Relaxed structures from a DFT study of HCOOH adsorbed on amorphous InGaZnO4 with 6.9 OH per nm²

They can include metastable forms and reference structures, such as a clean host or a free molecule. Learned potentials proposed many of the starting structures, and made any amorphous part.

A slab (CGa12H16In12O57Zn12), relaxed in r2SCAN+rVV10 with the first 49 atoms held:
110
Lattice="10.829 0 0 0.3179 10.7511 0 0 0 29" pbc="T T F"
H 6.159 1.301 5.038
H 9.985 6.903 5
O 6.706 1.677 5.732
H 1.831 8.44 5.737
O 10.09 6.826 5.95
H 6.772 5.285 6.134
O 8.868 9.608 6.05
O 2.513 8.651 6.381
H 3.297 10.146 6.561
Zn 3.717 7.121 6.902
Zn 6.086 3.032 7.03
O 6.423 4.947 6.963
O 2.601 5.678 7.016
In 7.698 0.346 7.124
Zn 0.766 6.134 7.088
Ga 9.493 8.29 7.071
O 3.888 10.652 7.162
O 5.386 7.717 7.442
O 4.489 2.702 8.114
O 0.259 7.92 8.051
O 1.716 3.176 8.243
Zn 1.709 9.127 8.236
Ga 4.83 9.322 8.173
O 7.258 2.042 8.269
In 2.622 1.39 8.402
H 9.552 5.044 8.396
O 10.501 5.272 8.447
O 8.415 7.617 8.45
O 6.345 10.305 8.376
In 3.377 4.463 8.578
In 6.727 6.307 8.645
O 9.246 10.389 8.787
O 0.994 0.127 8.881
O 3.435 8.629 9.243
In 5.629 1.426 9.6
O 8.09 4.944 9.619
O 4.987 5.459 9.582
Ga 10.218 0.599 9.681
O 9.913 2.411 9.734
Zn 8.079 2.971 9.749
In 10.23 7.105 9.838
In 7.68 9.351 9.783
In 0.573 3.853 9.89
O 3.678 0.929 10.12
O 2.184 5.177 10.183
Zn 4.381 7.154 10.381
O 6.287 7.765 10.385
O 6.467 2.804 10.964
Zn 2.419 8.977 10.968
O 0.573 8.49 10.89
O 6.604 0.083 10.98
O 1.533 2.349 11.104
O 10.384 5.515 11.207
Zn 5.681 4.581 11.291
O 8.778 8.323 11.431
O 9.965 0.338 11.522
Ga 8.674 4.931 11.48
Ga 2.898 1.195 11.858
O 3.312 7.324 11.909
Ga 7.133 7.543 12.07
Ga 10.289 9.334 12.083
O 7.173 5.72 12.21
O 8.874 3.249 12.265
In 2.314 5.437 12.27
O 3.048 10.108 12.324
In 10.749 2.184 12.434
In 6.588 1.308 12.58
O 4.256 4.605 12.647
O 4.466 1.635 12.85
Zn 4.121 8.628 13.134
O 6.027 8.505 13.178
O 1.647 1.353 13.443
O 1.016 4.085 13.508
Ga 4.71 3.225 13.735
O 1.321 6.637 13.808
O 10.831 9.641 13.825
O 6.586 2.975 13.971
O 7.439 0.106 14.119
Ga 8.429 3.348 14.15
Zn 1.922 10.311 14.17
O 9.164 5.035 14.323
H 1.882 7.297 14.269
O 8.424 7.968 14.386
O 9.83 2.122 14.465
Ga 7.07 9.216 14.522
Zn 9.275 0.329 14.742
Ga 0.233 5.37 14.701
O 2.936 8.695 14.728
In 1.482 2.567 15.088
Zn 10.336 8.425 15.229
O 3.621 3.122 15.257
Ga 8.527 6.408 15.362
H 3.394 8.765 15.572
O 10.296 6.677 15.936
O 1.453 0.673 16.012
H 3.905 3.679 15.993
O 6.138 8.931 16.077
O 0.892 4.274 16.171
O 7.958 3.487 16.286
O 10.002 10.037 16.353
H 0.675 0.414 16.525
O 7.064 6.324 16.459
H 6.595 7.187 16.477
C 6.775 3.296 16.605
H 6.368 2.278 16.693
H 6.414 5.223 16.703
H 6.089 9.678 16.677
O 5.929 4.224 16.871
H 0.317 4.281 16.942
H 9.37 9.962 17.072

A slab (CGa12H16In12O57Zn12), relaxed in r2SCAN+rVV10 with the first 49 atoms held:
110
Lattice="10.829 0 0 0.3179 10.7511 0 0 0 29" pbc="T T F"
H 6.159 1.301 5.038
H 9.985 6.903 5
O 6.706 1.677 5.732
H 1.831 8.44 5.737
O 10.09 6.826 5.95
H 6.772 5.285 6.134
O 8.868 9.608 6.05
O 2.513 8.651 6.381
H 3.297 10.146 6.561
Zn 3.717 7.121 6.902
Zn 6.086 3.032 7.03
O 6.423 4.947 6.963
O 2.601 5.678 7.016
In 7.698 0.346 7.124
Zn 0.766 6.134 7.088
Ga 9.493 8.29 7.071
O 3.888 10.652 7.162
O 5.386 7.717 7.442
O 4.489 2.702 8.114
O 0.259 7.92 8.051
O 1.716 3.176 8.243
Zn 1.709 9.127 8.236
Ga 4.83 9.322 8.173
O 7.258 2.042 8.269
In 2.622 1.39 8.402
H 9.552 5.044 8.396
O 10.501 5.272 8.447
O 8.415 7.617 8.45
O 6.345 10.305 8.376
In 3.377 4.463 8.578
In 6.727 6.307 8.645
O 9.246 10.389 8.787
O 0.994 0.127 8.881
O 3.435 8.629 9.243
In 5.629 1.426 9.6
O 8.09 4.944 9.619
O 4.987 5.459 9.582
Ga 10.218 0.599 9.681
O 9.913 2.411 9.734
Zn 8.079 2.971 9.749
In 10.23 7.105 9.838
In 7.68 9.351 9.783
In 0.573 3.853 9.89
O 3.678 0.929 10.12
O 2.184 5.177 10.183
Zn 4.381 7.154 10.381
O 6.287 7.765 10.385
O 6.467 2.804 10.964
Zn 2.419 8.977 10.968
O 0.567 8.5 10.885
O 6.57 0.07 10.963
O 1.542 2.364 11.123
O 10.397 5.537 11.215
Zn 5.675 4.579 11.293
Ga 8.674 4.98 11.432
O 8.769 8.329 11.413
O 9.971 0.348 11.52
Ga 2.895 1.191 11.858
O 3.299 7.316 11.903
Ga 7.134 7.557 12.12
Ga 10.269 9.341 12.072
O 8.912 3.297 12.186
O 7.18 5.718 12.219
In 2.312 5.424 12.271
O 3.038 10.112 12.322
In 10.762 2.173 12.451
In 6.529 1.254 12.583
O 4.26 4.599 12.662
O 4.449 1.643 12.864
O 5.975 8.484 13.24
Zn 4.074 8.62 13.152
O 1.65 1.349 13.467
O 0.964 4.052 13.534
Ga 4.72 3.225 13.761
O 1.342 6.56 13.829
O 10.807 9.63 13.812
O 7.47 0.011 13.977
O 6.59 2.927 14.018
Ga 8.39 3.312 13.98
H 1.836 7.32 14.22
O 8.386 7.835 14.216
Zn 1.869 10.314 14.184
O 9.736 2.096 14.431
Ga 7.11 9.164 14.535
O 9.107 4.87 14.575
Ga 0.209 5.337 14.737
O 2.82 8.678 14.686
Zn 9.229 0.311 14.752
In 1.537 2.579 15.105
Zn 10.286 8.411 15.186
O 3.64 3.129 15.279
Ga 8.482 6.39 15.369
H 3.186 8.565 15.577
H 3.883 3.823 15.915
O 10.273 6.679 15.895
O 1.355 0.694 16.007
O 0.964 4.298 16.202
O 6.734 9.065 16.313
O 9.763 9.945 16.324
O 4.79 5.407 16.478
H 5.801 5.756 16.495
H 2.902 6.075 16.53
O 7.093 6.33 16.54
H 5.797 9.013 16.537
H 0.655 0.482 16.635
C 3.952 6.404 16.594
H 6.879 7.284 16.677
O 4.259 7.572 16.756
H 8.965 9.819 16.852
H 0.441 4.314 17.009

A slab (CGa12H16In12O57Zn12), relaxed in r2SCAN+rVV10 with the first 49 atoms held:
110
Lattice="10.829 0 0 0.3179 10.7511 0 0 0 29" pbc="T T F"
H 6.159 1.301 5.038
H 9.985 6.903 5
O 6.706 1.677 5.732
H 1.831 8.44 5.737
O 10.09 6.826 5.95
H 6.772 5.285 6.134
O 8.868 9.608 6.05
O 2.513 8.651 6.381
H 3.297 10.146 6.561
Zn 3.717 7.121 6.902
Zn 6.086 3.032 7.03
O 6.423 4.947 6.963
O 2.601 5.678 7.016
In 7.698 0.346 7.124
Zn 0.766 6.134 7.088
Ga 9.493 8.29 7.071
O 3.888 10.652 7.162
O 5.386 7.717 7.442
O 4.489 2.702 8.114
O 0.259 7.92 8.051
O 1.716 3.176 8.243
Zn 1.709 9.127 8.236
Ga 4.83 9.322 8.173
O 7.258 2.042 8.269
In 2.622 1.39 8.402
H 9.552 5.044 8.396
O 10.501 5.272 8.447
O 8.415 7.617 8.45
O 6.345 10.305 8.376
In 3.377 4.463 8.578
In 6.727 6.307 8.645
O 9.246 10.389 8.787
O 0.994 0.127 8.881
O 3.435 8.629 9.243
In 5.629 1.426 9.6
O 8.09 4.944 9.619
O 4.987 5.459 9.582
Ga 10.218 0.599 9.681
O 9.913 2.411 9.734
Zn 8.079 2.971 9.749
In 10.23 7.105 9.838
In 7.68 9.351 9.783
In 0.573 3.853 9.89
O 3.678 0.929 10.12
O 2.184 5.177 10.183
Zn 4.381 7.154 10.381
O 6.287 7.765 10.385
O 6.467 2.804 10.964
Zn 2.419 8.977 10.968
O 0.57 8.506 10.874
O 6.565 0.07 10.958
O 1.551 2.356 11.12
O 10.399 5.537 11.21
Zn 5.666 4.57 11.283
Ga 8.677 4.977 11.43
O 8.778 8.326 11.402
O 9.98 0.346 11.521
Ga 2.902 1.192 11.871
O 3.281 7.303 11.907
Ga 7.146 7.571 12.105
Ga 10.274 9.34 12.067
O 8.926 3.302 12.192
O 7.186 5.725 12.221
In 2.285 5.428 12.282
O 3.044 10.105 12.328
In 10.769 2.167 12.444
In 6.517 1.242 12.586
O 4.292 4.656 12.699
O 4.442 1.694 12.883
O 5.961 8.497 13.191
Zn 4.063 8.603 13.162
O 1.63 1.31 13.47
O 0.966 4.038 13.489
Ga 4.779 3.273 13.795
O 1.171 6.589 13.806
O 10.77 9.559 13.827
O 7.819 10.723 13.922
O 6.631 2.881 14.008
Ga 8.421 3.306 13.99
H 5.726 5.851 14.211
O 8.284 7.744 14.189
Zn 1.829 10.255 14.172
H 1.706 7.258 14.284
O 9.75 2.082 14.441
Ga 7.066 9.176 14.517
O 9.092 4.921 14.573
Ga 0.16 5.274 14.728
O 2.846 8.647 14.721
Zn 9.237 0.297 14.776
In 1.551 2.549 15.095
O 6.088 5.701 15.095
Ga 7.83 6.187 15.119
Zn 10.019 8.314 15.106
O 3.645 3.199 15.285
H 3.247 8.709 15.593
H 3.739 3.964 15.865
O 1.353 0.65 15.975
O 0.949 4.246 16.142
O 10.489 6.706 16.052
O 6.528 9.281 16.232
O 9.555 9.834 16.287
H 0.807 0.456 16.743
H 6.499 8.416 16.655
H 8.68 9.754 16.695
H 0.387 4.35 16.935
O 8.309 6.574 16.867
C 9.635 6.535 17.166
O 9.963 5.273 17.769
H 9.885 7.324 17.888
H 9.113 4.886 18.006

A slab (CGa12H16In12O57Zn12), relaxed in r2SCAN+rVV10 with the first 49 atoms held:
110
Lattice="10.829 0 0 0.3179 10.7511 0 0 0 29" pbc="T T F"
H 6.159 1.301 5.038
H 9.985 6.903 5
O 6.706 1.677 5.732
H 1.831 8.44 5.737
O 10.09 6.826 5.95
H 6.772 5.285 6.134
O 8.868 9.608 6.05
O 2.513 8.651 6.381
H 3.297 10.146 6.561
Zn 3.717 7.121 6.902
Zn 6.086 3.032 7.03
O 6.423 4.947 6.963
O 2.601 5.678 7.016
In 7.698 0.346 7.124
Zn 0.766 6.134 7.088
Ga 9.493 8.29 7.071
O 3.888 10.652 7.162
O 5.386 7.717 7.442
O 4.489 2.702 8.114
O 0.259 7.92 8.051
O 1.716 3.176 8.243
Zn 1.709 9.127 8.236
Ga 4.83 9.322 8.173
O 7.258 2.042 8.269
In 2.622 1.39 8.402
H 9.552 5.044 8.396
O 10.501 5.272 8.447
O 8.415 7.617 8.45
O 6.345 10.305 8.376
In 3.377 4.463 8.578
In 6.727 6.307 8.645
O 9.246 10.389 8.787
O 0.994 0.127 8.881
O 3.435 8.629 9.243
In 5.629 1.426 9.6
O 8.09 4.944 9.619
O 4.987 5.459 9.582
Ga 10.218 0.599 9.681
O 9.913 2.411 9.734
Zn 8.079 2.971 9.749
In 10.23 7.105 9.838
In 7.68 9.351 9.783
In 0.573 3.853 9.89
O 3.678 0.929 10.12
O 2.184 5.177 10.183
Zn 4.381 7.154 10.381
O 6.287 7.765 10.385
O 6.467 2.804 10.964
Zn 2.419 8.977 10.968
O 0.568 8.503 10.879
O 6.587 0.075 10.972
O 1.539 2.352 11.107
O 10.396 5.542 11.213
Zn 5.668 4.575 11.294
Ga 8.676 4.976 11.434
O 8.77 8.326 11.43
O 9.965 0.352 11.522
Ga 2.896 1.194 11.859
O 3.296 7.313 11.905
Ga 7.128 7.544 12.088
Ga 10.279 9.345 12.069
O 8.907 3.301 12.197
O 7.183 5.716 12.219
In 2.296 5.422 12.284
O 3.043 10.107 12.327
In 10.768 2.189 12.457
In 6.545 1.264 12.591
O 4.253 4.594 12.659
O 4.459 1.639 12.859
Zn 4.092 8.611 13.145
O 5.996 8.481 13.196
O 1.658 1.358 13.458
O 0.935 4.051 13.507
Ga 4.724 3.222 13.758
O 10.825 9.63 13.807
O 1.363 6.544 13.884
O 6.596 2.935 14.018
Ga 8.398 3.328 13.999
O 7.43 0.046 14.07
Zn 1.9 10.309 14.171
H 1.896 7.231 14.336
O 9.734 2.092 14.429
O 8.395 7.897 14.352
Ga 7.068 9.172 14.53
O 9.095 4.892 14.602
Zn 9.242 0.3 14.74
O 2.913 8.691 14.736
Ga 0.217 5.303 14.79
In 1.554 2.569 15.113
Zn 10.349 8.403 15.192
O 3.661 3.107 15.283
Ga 8.515 6.408 15.445
H 3.333 8.792 15.595
H 3.911 3.797 15.921
O 10.305 6.685 15.921
O 1.445 0.654 15.99
O 6.22 8.994 16.147
O 0.839 4.188 16.235
O 9.964 9.995 16.328
H 5.855 5.679 16.536
H 0.696 0.419 16.553
O 4.884 5.266 16.553
O 7.091 6.399 16.585
H 6.14 9.817 16.637
H 1.522 4.686 16.725
H 6.794 7.333 16.651
C 4.009 6.175 16.915
O 2.821 5.958 17.022
H 9.336 9.909 17.049
H 4.444 7.169 17.118

A slab (CGa12H16In12O57Zn12), relaxed in r2SCAN+rVV10 with the first 49 atoms held:
110
Lattice="10.829 0 0 0.3179 10.7511 0 0 0 29" pbc="T T F"
H 6.159 1.301 5.038
H 9.985 6.903 5
O 6.706 1.677 5.732
H 1.831 8.44 5.737
O 10.09 6.826 5.95
H 6.772 5.285 6.134
O 8.868 9.608 6.05
O 2.513 8.651 6.381
H 3.297 10.146 6.561
Zn 3.717 7.121 6.902
Zn 6.086 3.032 7.03
O 6.423 4.947 6.963
O 2.601 5.678 7.016
In 7.698 0.346 7.124
Zn 0.766 6.134 7.088
Ga 9.493 8.29 7.071
O 3.888 10.652 7.162
O 5.386 7.717 7.442
O 4.489 2.702 8.114
O 0.259 7.92 8.051
O 1.716 3.176 8.243
Zn 1.709 9.127 8.236
Ga 4.83 9.322 8.173
O 7.258 2.042 8.269
In 2.622 1.39 8.402
H 9.552 5.044 8.396
O 10.501 5.272 8.447
O 8.415 7.617 8.45
O 6.345 10.305 8.376
In 3.377 4.463 8.578
In 6.727 6.307 8.645
O 9.246 10.389 8.787
O 0.994 0.127 8.881
O 3.435 8.629 9.243
In 5.629 1.426 9.6
O 8.09 4.944 9.619
O 4.987 5.459 9.582
Ga 10.218 0.599 9.681
O 9.913 2.411 9.734
Zn 8.079 2.971 9.749
In 10.23 7.105 9.838
In 7.68 9.351 9.783
In 0.573 3.853 9.89
O 3.678 0.929 10.12
O 2.184 5.177 10.183
Zn 4.381 7.154 10.381
O 6.287 7.765 10.385
O 6.467 2.804 10.964
Zn 2.419 8.977 10.968
O 0.576 8.483 10.889
O 6.632 0.113 10.953
O 1.549 2.384 11.115
O 10.414 5.539 11.225
Zn 5.706 4.547 11.255
Ga 8.673 4.989 11.443
O 8.778 8.298 11.407
O 9.959 0.335 11.507
Ga 2.898 1.194 11.891
O 3.27 7.271 11.899
Ga 7.123 7.567 12.115
Ga 10.263 9.328 12.059
O 8.915 3.325 12.219
In 2.086 5.491 12.238
O 7.156 5.722 12.201
O 3.082 10.087 12.338
In 10.734 2.171 12.402
In 6.459 1.241 12.61
O 4.258 4.627 12.718
O 4.424 1.799 12.863
O 6.006 8.664 13.069
H 4.517 5.465 13.231
Zn 4.085 8.481 13.243
O 1.571 1.313 13.42
O 0.917 4.086 13.527
O 1.211 6.637 13.817
O 10.761 9.62 13.799
O 7.425 0.035 14.049
O 6.629 2.854 14.021
Ga 4.747 3.252 14.033
Ga 8.398 3.329 14.025
Zn 1.855 10.277 14.137
O 4.725 6.537 14.335
H 1.785 7.3 14.268
O 8.305 7.831 14.328
O 9.768 2.106 14.45
Ga 7.03 9.17 14.522
O 9.057 4.901 14.649
Zn 9.209 0.307 14.721
O 2.781 8.666 14.738
Ga 0.162 5.344 14.777
In 1.314 2.474 15.104
Zn 10.262 8.395 15.172
O 3.443 2.739 15.328
C 4.872 5.896 15.4
O 5.079 4.651 15.469
Ga 8.461 6.412 15.542
H 3.184 8.711 15.61
O 10.292 6.693 15.941
O 1.234 0.575 15.987
H 3.635 3.308 16.084
O 6.176 9.053 16.125
O 0.895 4.241 16.191
O 9.844 9.974 16.319
H 4.812 6.433 16.354
H 0.462 0.282 16.491
H 5.992 9.911 16.517
O 7.245 6.418 16.842
H 6.86 7.309 16.88
H 0.423 4.308 17.026
H 9.155 9.87 16.981
